Relaxed structures: CuHgF5

In CuHgF5, one Hg atom in 4 was replaced by Al, Cd or In. All runs used one cell of 28 atoms, in which the atoms and the lattice relaxed.

Al substituting for Hg in CuHgF5 (P-1), 1 in 4, spin-polarized, relaxed in PBEsol:
28
Lattice="-5.5692 4.8403 0.0323 3.8337 4.098 -5.2536 -5.3013 -0.8003 -4.8929" pbc="T T T"
Cu -1.566 3.425 -10.086
F -6.908 7.38 -8.385
Hg -5.278 6.104 -7.586
Hg -1.499 6.162 -7.535
F -3.647 4.827 -6.786
F -7.067 5.065 -6.549
F -7.13 2.407 -5.996
F -2.101 7.397 -6.005
F -3.701 2.272 -5.916
F -1.565 3.933 -5.72
F -5.024 7.279 -5.747
F -9.084 4.082 -5.231
Cu 0.158 4.084 -5.155
Cu -3.42 3.941 -5.118
Cu -7.194 4.055 -4.959
F -5.305 4.027 -4.686
F 1.88 4.234 -4.59
F -0.23 5.728 -4.532
F -3.153 5.611 -4.274
F -1.69 0.862 -3.954
F -5.119 0.996 -4.034
F -7.322 3.044 -3.369
F -3.026 3.068 -3.42
F -0.373 2.94 -3.222
Hg -3.755 6.845 -2.743
Al -1.759 2.035 -2.529
F -3.146 1.129 -1.835
F -0.493 1.001 -1.637

Cd substituting for Hg in CuHgF5 (P-1), 1 in 4, spin-polarized, relaxed in PBEsol:
28
Lattice="-5.7044 4.9328 -0.0178 3.8088 4.0952 -5.0203 -5.6223 -0.9851 -5.0799" pbc="T T T"
Cu -1.822 3.127 -10.087
F -7.482 7.171 -8.429
Hg -5.638 6.032 -7.588
F -7.545 4.865 -6.778
F -3.795 4.894 -6.748
F 0.117 4.978 -6.716
F -7.547 2.325 -5.919
F -3.738 2.32 -5.929
F -5.636 7.32 -5.915
F -1.877 7.357 -5.884
F -1.861 4.074 -5.151
F -9.443 4.009 -5.123
Cu -7.543 3.985 -5.078
Cu -3.75 4.005 -5.072
F -5.642 3.961 -5.034
Cu 0.025 4.058 -5.04
F 1.911 4.043 -4.928
F -5.643 0.716 -4.21
F -7.539 5.644 -4.238
F -3.778 5.693 -4.213
F -0.019 5.729 -4.182
F -7.541 3.104 -3.379
F -3.663 3.111 -3.39
F -0.067 3.139 -3.364
Hg -5.638 1.986 -2.535
Cd -1.879 2.011 -2.529
Hg -3.825 6.968 -2.542
F -0.096 0.91 -1.669

In substituting for Hg in CuHgF5 (P-1), 1 in 4, spin-polarized, relaxed in PBEsol:
28
Lattice="-5.662 4.8989 -0.0394 3.8288 4.1441 -5.1536 -5.5523 -0.9233 -5.0784" pbc="T T T"
Cu -1.762 3.239 -10.191
F -7.277 7.28 -8.542
Hg -5.539 6.09 -7.704
Hg -1.768 6.138 -7.681
F -3.802 4.9 -6.865
F -7.37 4.885 -6.825
F -7.525 2.313 -5.971
F -3.622 2.318 -5.976
F -5.555 7.354 -5.968
F -1.815 7.355 -6.004
F -1.763 4.215 -5.433
F -9.353 4.142 -5.265
Cu -3.654 4.042 -5.177
Cu -7.454 4.018 -5.127
Cu 0.068 4.102 -5.145
F -5.554 3.893 -4.989
F 1.899 3.989 -4.856
F 0.029 5.748 -4.361
F -3.711 5.748 -4.324
F -5.623 0.818 -4.238
F -1.72 0.824 -4.243
F -3.413 3.182 -3.46
F -7.537 3.151 -3.429
F -0.213 3.105 -3.243
In -1.846 2.03 -2.568
Hg -3.758 6.965 -2.647
F -3.48 0.955 -1.892
F -0.28 0.878 -1.676
